Relaxed surfaces of YOBr (P4/nmm)

Miller indices refer to the conventional cell with roughly a = 3.8 Å, c = 8.0 Å. A slab's termination, or an adsorbate's site, needn't be the most stable one. Unless it was free, the lattice is the bulk crystal's, which may come from another functional.

A (001) slab (6 Br, 6 O and 6 Y atoms), relaxed in r2SCAN+rVV10 with the first 6 atoms held:
18
Lattice="3.8099 0 0 0 3.8099 0 0 0 36.6083" pbc="T T F"
Br 2.857 2.857 15.586
Y 0.952 0.952 17.186
O 2.857 0.952 18.304
O 0.952 2.857 18.304
Y 2.857 2.857 19.423
Br 0.952 0.952 21.022
Br 2.857 2.857 7.275
Y 0.952 0.952 8.931
O 2.857 0.952 10.066
O 0.952 2.857 10.066
Y 2.857 2.857 11.201
Br 0.952 0.952 12.837
Br 2.857 2.857 23.771
Y 0.952 0.952 25.407
O 2.857 0.952 26.542
O 0.952 2.857 26.542
Y 2.857 2.857 27.677
Br 0.952 0.952 29.333
